Relaxed structures: I41/amd YVO4(100) on Fm-3m Cs2SnCl6(111)

2 cells of YVO4(100) on 2 of Cs2SnCl6(111), with [010] along [10-1]; the film is strained by +2.4% and +0.3% in the plane and −0.4% along its normal. The learned potential PET-MAD placed the film on the substrate, for up to three pairs of terminations. DFT then relaxed up to 6 Å on each side of the interface, with the rest of the substrate held and the rest of the film rigid, and the same atoms of each slab alone.

The interface (48 Cl, 16 Cs, 96 O, 8 Sn, 24 V and 24 Y atoms), relaxed in r2SCAN+rVV10:
216
Lattice="7.2744 0 0 0 12.5997 0 0 0 57.6" pbc="T T F"
Cl 1.733 1.007 7.28
Cl 5.534 1.004 7.283
Cs 7.274 4.2 7.266
Cl 3.634 4.295 7.278
Cl 1.896 7.304 7.283
Cl 5.37 7.307 7.28
Cs 3.636 10.5 7.266
Cl 7.271 10.595 7.278
Sn 7.271 0.001 8.68
Sn 3.634 6.3 8.68
Cl 7.272 1.998 10.113
Cl 1.906 5.302 10.113
Cl 5.365 5.303 10.112
Cl 3.635 8.297 10.113
Cl 1.728 11.603 10.112
Cl 5.543 11.602 10.113
Cs 3.64 2.105 10.213
Cs 0.003 8.405 10.213
Cs 0 0 13.184
Cs 3.637 6.3 13.184
Cl 3.637 0.098 13.254
Cl 1.904 3.101 13.254
Cl 5.371 3.101 13.254
Cl 0 6.398 13.254
Cl 1.734 9.401 13.254
Cl 5.541 9.401 13.254
Sn 3.637 2.1 14.669
Sn 0 8.4 14.669
Cl 1.904 1.099 16.084
Cl 5.371 1.099 16.084
Cl 3.637 4.102 16.084
Cl 1.734 7.399 16.084
Cl 5.541 7.399 16.084
Cl 0 10.402 16.084
Cs 0 4.2 16.154
Cs 3.637 10.5 16.154
Cs 3.637 2.1 19.124
Cs 0 8.4 19.124
Cl 0 2.198 19.193
Cl 1.734 5.201 19.193
Cl 5.541 5.201 19.193
Cl 3.637 8.498 19.193
Cl 1.904 11.501 19.193
Cl 5.371 11.501 19.193
Sn 0 4.2 20.609
Sn 3.637 10.5 20.609
Cl 1.734 3.199 22.024
Cl 5.541 3.199 22.024
Cl 0 6.202 22.024
Cl 1.904 9.499 22.024
Cl 5.371 9.499 22.024
Cl 3.637 12.502 22.024
Cs 0 0 22.093
Cs 3.637 6.3 22.093
Cl 1.741 0.94 25.131
Cs 0.025 4.236 25.055
Cl 1.913 7.242 25.135
Cs 3.628 10.535 25.054
Cl 5.523 0.961 25.159
Cl 5.405 7.261 25.154
Cl 3.685 4.357 25.322
Cl 7.241 10.657 25.324
Sn 0 0.112 26.665
Sn 3.659 6.411 26.664
Cl 0.041 2.204 27.806
Cl 3.623 8.503 27.806
Cs 3.622 2.179 27.897
Cs 0.039 8.479 27.897
Cl 1.916 5.44 28.166
Cl 5.358 5.497 28.244
Cl 1.746 11.738 28.163
Cl 5.579 11.799 28.252
O 5.42 2.115 30.186
O 1.866 2.822 30.179
O 5.522 8.414 30.187
O 1.799 9.122 30.179
O 0.509 0.558 31.321
O 3.157 0.555 31.298
O 6.795 4.381 31.305
O 0.51 6.856 31.303
O 3.158 6.857 31.318
O 4.147 10.681 31.304
Y 5.486 0.138 31.425
V 1.835 1.67 31.386
V 5.471 3.266 31.394
O 4.145 4.375 31.361
Y 1.836 4.795 31.418
Y 5.455 6.438 31.425
V 1.833 7.97 31.386
V 5.47 9.566 31.394
O 6.797 10.674 31.363
Y 1.831 11.095 31.418
O 5.496 2.176 32.735
O 1.835 2.755 32.731
O 5.44 8.476 32.735
O 1.841 9.055 32.731
O 1.832 5.314 33.619
O 5.481 5.924 33.622
O 1.841 11.614 33.619
O 5.463 12.224 33.622
V 1.834 0.123 34.933
O 0.511 1.198 34.936
O 3.163 1.194 34.947
Y 5.474 1.666 34.931
Y 1.837 3.27 34.93
O 4.149 3.745 34.944
O 6.801 3.737 34.941
V 5.479 4.813 34.934
V 1.831 6.423 34.933
O 0.509 7.501 34.936
O 3.161 7.49 34.946
Y 5.472 7.966 34.931
Y 1.835 9.57 34.93
O 6.797 10.037 34.932
V 5.474 11.113 34.934
O 4.144 10.045 34.953
O 1.816 5.319 36.241
O 5.494 5.919 36.24
O 1.816 11.619 36.241
O 5.494 12.219 36.24
O 5.463 2.164 37.153
O 1.847 2.771 37.154
O 5.463 8.464 37.153
O 1.847 9.07 37.154
Y 5.473 0.118 38.466
O 0.502 0.575 38.47
O 3.15 0.598 38.463
V 1.826 1.667 38.466
V 5.483 3.27 38.465
O 4.16 4.338 38.463
O 6.805 4.362 38.467
Y 1.835 4.817 38.466
Y 5.473 6.418 38.466
O 0.502 6.875 38.47
O 3.15 6.898 38.463
V 1.826 7.966 38.466
V 5.483 9.57 38.465
O 4.16 10.638 38.463
O 6.805 10.662 38.467
Y 1.835 11.117 38.466
O 5.453 2.169 39.78
O 1.857 2.769 39.779
O 5.453 8.469 39.78
O 1.857 9.069 39.779
O 1.825 5.314 40.692
O 5.484 5.921 40.693
O 1.825 11.614 40.692
O 5.484 12.22 40.693
V 1.846 0.12 42.004
O 0.522 1.188 42.002
O 3.168 1.212 42.006
Y 5.472 1.668 42.005
Y 1.835 3.268 42.005
O 4.139 3.725 42.009
O 6.787 3.748 42.002
V 5.463 4.816 42.005
V 1.846 6.42 42.004
O 0.522 7.488 42.002
O 3.168 7.512 42.006
Y 5.472 7.968 42.005
Y 1.835 9.568 42.005
O 4.139 10.025 42.009
O 6.787 10.048 42.002
V 5.463 11.116 42.005
O 1.816 5.319 43.319
O 5.494 5.919 43.318
O 1.816 11.619 43.319
O 5.494 12.219 43.318
O 5.463 2.164 44.231
O 1.847 2.771 44.231
O 5.463 8.464 44.231
O 1.847 9.07 44.231
O 0.511 0.595 45.531
O 3.158 0.586 45.531
V 1.838 1.666 45.534
V 5.47 3.272 45.532
O 4.149 4.348 45.529
O 6.796 4.344 45.529
O 0.511 6.895 45.531
O 3.158 6.886 45.531
V 1.838 7.965 45.534
V 5.47 9.572 45.532
O 4.149 10.648 45.529
O 6.796 10.643 45.529
Y 5.472 0.109 45.554
Y 1.835 4.828 45.556
Y 5.472 6.409 45.554
Y 1.835 11.128 45.556
O 5.467 2.15 46.836
O 1.841 2.788 46.836
O 5.467 8.45 46.836
O 1.841 9.088 46.836
O 1.839 5.332 47.765
O 5.47 5.902 47.764
O 1.839 11.632 47.765
O 5.47 12.202 47.764
Y 5.47 1.62 49.002
Y 1.833 3.31 49.003
Y 5.47 7.919 49.002
Y 1.833 9.61 49.003
V 1.834 0.114 49.135
V 5.473 4.819 49.133
V 1.834 6.414 49.135
V 5.473 11.118 49.133
O 0.519 1.245 49.184
O 3.151 1.245 49.187
O 4.156 3.691 49.183
O 6.789 3.687 49.182
O 0.519 7.545 49.184
O 3.151 7.545 49.187
O 4.156 9.991 49.183
O 6.789 9.987 49.182
O 1.827 5.247 50.317
O 5.474 5.985 50.315
O 1.827 11.547 50.317
O 5.474 12.285 50.315

The strained slab of I41/amd YVO4(100) alone (96 O, 24 V and 24 Y atoms), relaxed in r2SCAN+rVV10:
144
Lattice="7.2744 0 0 0 12.5997 0 0 0 33.6" pbc="T T F"
O 5.475 2.102 6.717
O 1.837 2.838 6.717
O 5.476 8.402 6.717
O 1.836 9.138 6.717
O 0.518 0.547 7.858
O 3.157 0.546 7.856
V 1.838 1.675 7.905
V 5.475 3.265 7.904
O 4.155 4.393 7.855
O 6.794 4.394 7.856
O 0.518 6.848 7.859
O 3.157 6.846 7.855
V 1.838 7.975 7.905
V 5.474 9.565 7.904
O 4.155 10.694 7.854
O 6.794 10.693 7.857
Y 5.475 0.165 8.027
Y 1.838 4.774 8.028
Y 5.474 6.465 8.027
Y 1.838 11.074 8.028
O 5.473 2.192 9.275
O 1.84 2.749 9.275
O 5.471 8.492 9.275
O 1.842 9.049 9.275
O 1.839 5.302 10.198
O 5.474 5.939 10.197
O 1.839 11.601 10.198
O 5.474 12.239 10.197
V 1.835 0.124 11.501
O 0.512 1.2 11.499
O 3.164 1.193 11.509
Y 5.475 1.678 11.485
Y 1.839 3.263 11.486
O 4.149 3.749 11.51
O 6.802 3.741 11.499
V 5.479 4.818 11.501
V 1.835 6.424 11.501
O 0.512 7.5 11.499
O 3.165 7.493 11.51
Y 5.475 7.978 11.485
Y 1.838 9.563 11.486
O 4.149 10.049 11.511
O 6.801 10.04 11.499
V 5.479 11.117 11.501
O 1.818 5.321 12.806
O 5.496 5.921 12.805
O 1.818 11.621 12.806
O 5.496 12.221 12.805
O 5.465 2.166 13.718
O 1.849 2.773 13.719
O 5.465 8.466 13.718
O 1.849 9.072 13.719
Y 5.475 0.12 15.032
O 0.505 0.577 15.035
O 3.152 0.6 15.028
V 1.829 1.668 15.032
V 5.485 3.272 15.03
O 4.162 4.34 15.028
O 6.808 4.364 15.033
Y 1.837 4.819 15.031
Y 5.475 6.42 15.032
O 0.505 6.877 15.035
O 3.152 6.9 15.028
V 1.829 7.968 15.032
V 5.485 9.572 15.03
O 4.162 10.64 15.028
O 6.808 10.664 15.033
Y 1.837 11.119 15.031
O 5.455 2.171 16.345
O 1.859 2.772 16.344
O 5.455 8.471 16.345
O 1.859 9.071 16.344
O 1.828 5.316 17.257
O 5.487 5.923 17.258
O 1.828 11.616 17.257
O 5.487 12.222 17.258
V 1.848 0.122 18.569
O 0.525 1.19 18.567
O 3.17 1.214 18.572
Y 5.474 1.67 18.57
Y 1.838 3.27 18.57
O 4.142 3.727 18.574
O 6.789 3.75 18.567
V 5.466 4.818 18.571
V 1.848 6.422 18.569
O 0.525 7.49 18.567
O 3.17 7.514 18.572
Y 5.474 7.97 18.57
Y 1.838 9.57 18.57
O 4.142 10.027 18.574
O 6.789 10.05 18.567
V 5.466 11.118 18.571
O 1.818 5.321 19.884
O 5.496 5.921 19.883
O 1.818 11.621 19.884
O 5.496 12.221 19.883
O 5.465 2.166 20.796
O 1.849 2.773 20.797
O 5.465 8.466 20.796
O 1.849 9.072 20.797
Y 5.474 0.111 22.119
O 0.513 0.597 22.096
O 3.161 0.588 22.096
V 1.841 1.668 22.099
V 5.473 3.274 22.098
O 6.798 4.346 22.095
O 4.152 4.35 22.094
Y 1.838 4.83 22.121
Y 5.474 6.411 22.119
O 0.513 6.897 22.096
O 3.161 6.888 22.096
V 1.841 7.967 22.099
V 5.473 9.573 22.098
O 4.152 10.65 22.094
O 6.798 10.646 22.095
Y 1.838 11.13 22.121
O 5.469 2.152 23.401
O 1.843 2.79 23.401
O 5.469 8.451 23.401
O 1.843 9.09 23.401
O 1.842 5.334 24.331
O 5.473 5.904 24.33
O 1.842 11.634 24.331
O 5.473 12.204 24.33
Y 5.473 1.622 25.567
Y 1.836 3.312 25.569
Y 5.473 7.921 25.567
Y 1.836 9.612 25.569
V 1.836 0.116 25.7
O 0.521 1.247 25.749
O 4.158 3.693 25.748
O 6.791 3.689 25.747
V 5.476 4.821 25.698
V 1.836 6.416 25.7
O 0.521 7.546 25.749
O 4.158 9.993 25.748
O 6.791 9.989 25.747
V 5.476 11.12 25.698
O 3.153 1.247 25.752
O 3.153 7.547 25.752
O 1.829 5.249 26.882
O 5.476 5.987 26.88
O 1.829 11.549 26.882
O 5.476 12.287 26.88
